Relaxed surfaces of CoP (Pnma)

Miller indices refer to the conventional cell with roughly a = 5.0 Å, b = 3.3 Å, c = 5.5 Å. A slab's termination, or an adsorbate's site, needn't be the most stable one. Unless it was free, the lattice is the bulk crystal's, which may come from another functional.

A (011) slab (12 Co and 12 P atoms), relaxed in RPBE:
24
Lattice="5.0994 0 0 0 6.4769 0 0 0 21.5668" pbc="T T F"
P 3.492 0.726 7.051
P 4.157 3.964 7.051
Co 5.071 2.054 7.989
Co 2.578 5.292 7.989
Co 2.618 2.631 8.169
Co 5.031 5.869 8.169
P 1.613 0.722 8.739
P 0.937 3.96 8.739
P 4.079 2.402 9.886
P 3.57 5.641 9.886
Co 5.07 0.566 10.728
Co 2.579 3.804 10.728
Co 2.52 1.004 10.838
Co 0.029 4.242 10.838
P 1.02 2.406 11.681
P 1.53 5.644 11.681
P 4.162 0.848 12.828
P 3.487 4.086 12.828
Co 2.481 2.177 13.397
Co 0.068 5.416 13.397
Co 0.028 2.754 13.578
Co 2.521 5.993 13.578
P 0.942 0.844 14.515
P 1.608 4.082 14.515

A (011) slab with H added as an adsorbate (12 Co, 1 H and 12 P atoms), relaxed in RPBE with the first 14 atoms held:
25
Lattice="5.0994 0 0 0 6.4769 0 0 0 21.5668" pbc="T T F"
P 3.492 0.726 5.801
P 4.157 3.964 5.801
Co 5.071 2.054 6.739
Co 2.578 5.292 6.739
Co 2.618 2.631 6.919
Co 5.031 5.869 6.919
P 1.613 0.722 7.489
P 0.937 3.96 7.489
P 4.079 2.402 8.636
P 3.57 5.641 8.636
Co 5.07 0.566 9.478
Co 2.579 3.804 9.478
Co 2.52 1.004 9.588
Co 0.029 4.242 9.588
P 1.009 2.395 10.417
P 1.531 5.649 10.417
P 3.541 4.098 11.549
P 4.185 0.851 11.574
Co 2.494 2.198 12.112
Co 0.088 5.429 12.167
Co 0.033 2.736 12.33
Co 2.534 6.001 12.311
P 1.618 4.07 13.167
P 0.972 0.853 13.3
H 1.939 4.053 14.559

A (011) slab with H added as an adsorbate (12 Co, 1 H and 12 P atoms), relaxed in RPBE with the first 14 atoms held:
25
Lattice="5.0994 0 0 0 6.4769 0 0 0 21.5668" pbc="T T F"
P 3.492 0.726 5.801
P 4.157 3.964 5.801
Co 5.071 2.054 6.739
Co 2.578 5.292 6.739
Co 2.618 2.631 6.919
Co 5.031 5.869 6.919
P 1.613 0.722 7.489
P 0.937 3.96 7.489
P 4.079 2.402 8.636
P 3.57 5.641 8.636
Co 5.07 0.566 9.478
Co 2.579 3.804 9.478
Co 2.52 1.004 9.588
Co 0.029 4.242 9.588
P 1.534 5.636 10.437
P 1.004 2.398 10.454
P 4.177 0.804 11.547
P 3.499 4.074 11.534
Co 0.071 5.38 12.144
Co 2.549 2.174 12.233
Co 2.534 5.952 12.33
Co 0.016 2.689 12.424
P 0.96 0.764 13.307
P 1.574 4.093 13.314
H 3.692 2.417 13.4
